Relaxed structures from a DFT study of the asymmetric 48.2° grain boundary (5 -7 1)/(-1 -1 1) (Σ15) in fluorite CoSi2

They can include metastable forms and reference structures, such as a clean host or a free molecule. Learned potentials proposed many of the starting structures, and made any amorphous part.

A form of the boundary (49 Co and 98 Si atoms), relaxed in r2SCAN:
147
Lattice="6.5102 0 -0.0001 3.2551 9.3966 0.0057 2.1968 -1.276 30.1825" pbc="T T T"
Si 3.825 3.957 0.147
Co 5.986 3.179 0.304
Si 1.655 2.45 0.46
Si 5.968 0.929 0.781
Co 1.635 0.191 0.909
Si 7.047 8.822 1.08
Si 4.849 7.339 1.397
Co 7.015 6.572 1.539
Si 2.696 5.839 1.688
Si 7.087 4.312 1.965
Co 2.77 3.586 2.153
Si 4.926 2.782 2.308
Si 2.741 1.318 2.572
Co 4.887 0.502 2.812
Si 3.834 9.243 2.91
Si 8.036 7.659 3.264
Co 3.72 6.995 3.405
Si 5.925 6.177 3.496
Si 3.85 4.713 3.823
Co 6.063 3.909 3.977
Si 1.725 3.248 4.127
Si 6.009 1.66 4.432
Co 1.703 0.999 4.613
Si 3.821 0.149 4.789
Si 4.785 8.124 5.071
Si 9.167 6.673 5.377
Co 6.804 7.185 5.391
Si 7.184 4.972 5.662
Si 5.024 3.538 5.936
Co 2.906 4.524 5.975
Si 2.921 2.183 6.054
Co 5.005 1.308 6.48
Si 7.278 0.59 6.564
Si 5.043 5.893 6.701
Si 8.091 8.415 6.755
Co 3.795 7.742 7.277
Si 2.773 5.839 8.133
Si 5.959 4.061 8.247
Si 6.078 7.838 8.201
Si 2.751 2.12 8.352
Si 5.878 0.418 8.455
Co 1.58 0.239 8.808
Co 8.154 4.06 8.779
Co 4.936 6.041 8.932
Co 8.237 7.809 8.93
Co 4.859 2.24 9.054
Si 7.084 2.217 9.721
Si 3.811 4.137 9.72
Si 7.106 5.948 9.706
Si 3.753 0.288 9.774
Si 3.83 7.822 9.835
Si 1.628 0.309 11.238
Si 8.161 4.078 11.18
Si 4.887 2.199 11.298
Si 4.907 5.959 11.262
Si 8.152 7.818 11.269
Co 3.791 0.302 12.023
Co 7.088 2.207 11.983
Co 3.8 4.087 12.003
Co 7.077 5.934 11.998
Co 3.81 7.844 12.064
Si 5.974 0.335 12.791
Si 2.731 2.204 12.798
Si 5.982 4.07 12.788
Si 9.235 5.957 12.799
Si 5.985 7.812 12.803
Si 3.805 0.305 14.325
Si 7.069 2.198 14.306
Si 3.809 4.071 14.318
Si 7.069 5.939 14.317
Si 10.318 7.828 14.357
Co 5.976 0.328 15.087
Co 2.727 2.192 15.089
Co 5.981 4.069 15.092
Co 9.234 5.947 15.094
Co 5.986 7.811 15.096
Si 1.643 0.311 15.827
Si 4.893 2.199 15.866
Si 8.152 4.068 15.865
Si 4.892 5.941 15.877
Si 8.157 7.834 15.859
Si 5.976 0.327 17.381
Si 2.726 2.182 17.384
Si 5.98 4.069 17.396
Si 9.23 5.935 17.385
Si 5.988 7.804 17.392
Co 8.152 0.295 18.12
Co 4.884 2.205 18.186
Co 8.161 4.052 18.18
Co 4.874 5.932 18.2
Co 8.171 7.837 18.161
Si 3.81 0.321 18.914
Si 7.054 2.18 18.921
Si 7.075 5.94 18.885
Si 10.334 7.83 18.946
Si 3.8 4.061 19.003
Si 8.132 0.317 20.349
Si 8.209 7.851 20.41
Si 4.855 2.191 20.477
Si 8.15 4.002 20.463
Si 4.878 5.922 20.462
Co 7.102 5.898 21.129
Co 3.724 0.33 21.253
Co 7.026 2.098 21.251
Co 3.808 4.079 21.405
Co 10.382 7.9 21.375
Si 6.083 7.721 21.729
Si 9.21 6.019 21.831
Si 6.003 4.078 21.936
Si 5.884 0.301 21.983
Si 9.188 2.3 22.05
Co 8.167 0.397 22.907
Si 3.87 -0.276 23.429
Si 6.918 2.246 23.482
Si 4.683 7.549 23.619
Co 6.956 6.831 23.703
Si 9.041 5.955 24.13
Co 9.056 3.615 24.209
Si 6.938 4.601 24.248
Si 4.777 3.167 24.521
Co 5.158 0.954 24.792
Si 2.794 1.466 24.806
Si 7.177 0.015 25.113
Si 8.141 7.99 25.394
Co 10.258 7.14 25.57
Si 5.952 6.479 25.752
Si 10.236 4.891 26.056
Co 5.899 4.23 26.206
Si 8.112 3.426 26.36
Si 6.036 1.962 26.687
Co 8.241 1.144 26.778
Si 3.925 0.48 26.919
Si 8.128 -1.104 27.274
Co 7.075 7.637 27.372
Si 9.22 6.821 27.611
Si 7.035 5.357 27.875
Co 9.192 4.553 28.03
Si 4.874 3.827 28.218
Si 9.266 2.3 28.496
Co 4.946 1.567 28.644
Si 7.112 0.8 28.786
Si 4.914 -0.683 29.104
Co 10.327 7.948 29.274
Si 5.994 7.21 29.403
Si 10.306 5.689 29.723
Co 5.976 4.96 29.88
Si 8.137 4.182 30.036

A form of the boundary (50 Co and 100 Si atoms), relaxed in r2SCAN:
150
Lattice="6.5102 0 0.0005 3.2551 9.3966 -0.01 0.396 0.7312 30.8163" pbc="T T T"
Si 3.801 3.946 0.168
Co 5.982 3.208 0.332
Si 1.641 2.451 0.474
Si 5.982 0.947 0.75
Co 1.635 0.186 0.912
Si 7.05 8.819 1.071
Si 4.865 7.318 1.369
Co 7.04 6.57 1.532
Si 2.702 5.814 1.673
Si 7.057 4.323 2.034
Co 2.725 3.575 2.186
Si 4.905 2.835 2.331
Si 2.737 1.319 2.57
Co 4.906 0.554 2.73
Si 3.809 9.184 2.893
Si 8.111 7.688 3.229
Co 3.77 6.931 3.367
Si 5.952 6.194 3.521
Si 3.791 4.686 3.89
Co 5.982 3.975 4.077
Si 1.65 3.211 4.188
Si 6.013 1.696 4.376
Co 1.674 0.916 4.556
Si 3.818 0.185 4.681
Si 4.846 8.032 5.046
Si 2.709 6.531 5.349
Co 6.992 7.292 5.265
Si 7.041 5.045 5.842
Co 2.719 4.315 5.962
Si 4.911 3.632 6.068
Si 2.773 2.064 6.227
Co 4.958 1.337 6.355
Si 0.672 0.54 6.47
Si 8.125 8.461 6.698
Co 3.75 7.638 7.107
Si 5.975 6.909 7.302
Si 3.803 5.41 7.651
Si 6.162 2.43 7.895
Co 5.974 4.689 7.998
Si 1.704 3.926 8.055
Co 1.789 1.621 8.248
Si 3.937 1.029 8.291
Co 9.228 9.563 8.351
Si 8.676 7.217 8.712
Si 4.932 8.773 8.706
Si 2.902 5.059 10.039
Si 6.26 6.884 9.969
Si 6.103 3.295 10.091
Si 2.822 1.251 10.328
Si 9.486 8.794 10.406
Co 5.062 1.292 10.601
Co 1.774 3.16 10.626
Co 5.071 5.129 10.685
Co 8.361 6.909 10.854
Co 5.147 8.703 10.946
Si 3.987 3.198 11.488
Si 0.7 1.324 11.604
Si 7.247 5.054 11.57
Si 4.006 6.876 11.676
Si 7.279 8.782 11.663
Si 1.804 3.187 13.036
Si 5.054 1.305 13.05
Si 5.088 5.051 13.054
Si 8.349 6.918 13.172
Si 5.094 8.792 13.221
Co 0.709 1.312 13.835
Co 3.97 3.18 13.774
Co 7.242 5.039 13.851
Co 4.014 6.902 13.932
Co 7.283 8.826 13.921
Si 2.893 1.315 14.604
Si 6.136 3.179 14.599
Si 2.903 5.034 14.656
Si 6.188 6.925 14.705
Si 9.444 8.806 14.672
Si 0.72 1.288 16.145
Si 3.975 3.17 16.112
Si 7.261 5.06 16.161
Si 4.028 6.916 16.218
Si 7.271 8.779 16.213
Co 2.881 1.268 16.896
Co 6.15 3.192 16.885
Co 2.922 5.055 16.966
Co 6.194 6.914 17.043
Co 9.454 8.783 16.982
Si 5.07 1.302 17.597
Si 1.815 3.176 17.645
Si 5.076 5.044 17.763
Si 8.36 6.907 17.781
Si 5.11 8.79 17.767
Si 6.158 3.218 19.141
Si 2.885 1.312 19.154
Si 2.917 5.04 19.247
Si 9.464 8.77 19.213
Si 6.177 6.896 19.329
Co 5.017 1.391 19.871
Co 1.803 3.185 19.963
Co 5.093 4.965 20.132
Co 8.39 6.934 20.191
Co 5.102 8.802 20.216
Si 0.678 1.3 20.411
Si 7.342 8.843 20.489
Si 4.061 6.8 20.726
Si 3.904 3.21 20.848
Si 7.262 5.035 20.778
Si 5.232 1.321 22.111
Si 1.487 2.878 22.105
Si 6.226 9.065 22.526
Co 4.191 9.927 22.456
Co 8.374 8.473 22.569
Co 4.19 5.406 22.819
Si 8.459 6.168 22.762
Si 4.002 7.665 22.922
Si 6.36 4.685 23.166
Si 4.189 3.186 23.515
Co 6.414 2.456 23.71
Si 2.038 1.633 24.12
Si 9.491 9.554 24.347
Co 5.206 8.757 24.462
Si 7.39 8.03 24.59
Si 5.253 6.463 24.749
Co 7.445 5.78 24.855
Si 3.123 5.049 24.975
Si 7.455 3.563 25.468
Co 3.172 2.802 25.552
Si 5.318 2.062 25.771
Si 6.346 9.909 26.136
Co 8.489 9.178 26.261
Si 4.151 8.398 26.441
Si 8.513 6.884 26.629
Co 4.182 6.119 26.74
Si 6.373 5.408 26.927
Si 4.212 3.9 27.296
Co 6.394 3.163 27.45
Si 2.052 2.407 27.588
Si 6.355 0.911 27.924
Co 5.258 9.541 28.087
Si 7.426 8.775 28.247
Si 5.259 7.259 28.486
Co 7.438 6.519 28.631
Si 3.107 5.771 28.783
Si 7.462 4.281 29.144
Co 3.124 3.525 29.285
Si 5.299 2.776 29.448
Si 3.114 1.275 29.746
Co 8.529 9.909 29.905
Si 4.182 9.147 30.068
Si 8.523 7.643 30.343
Co 4.181 6.886 30.485
Si 6.363 6.149 30.649
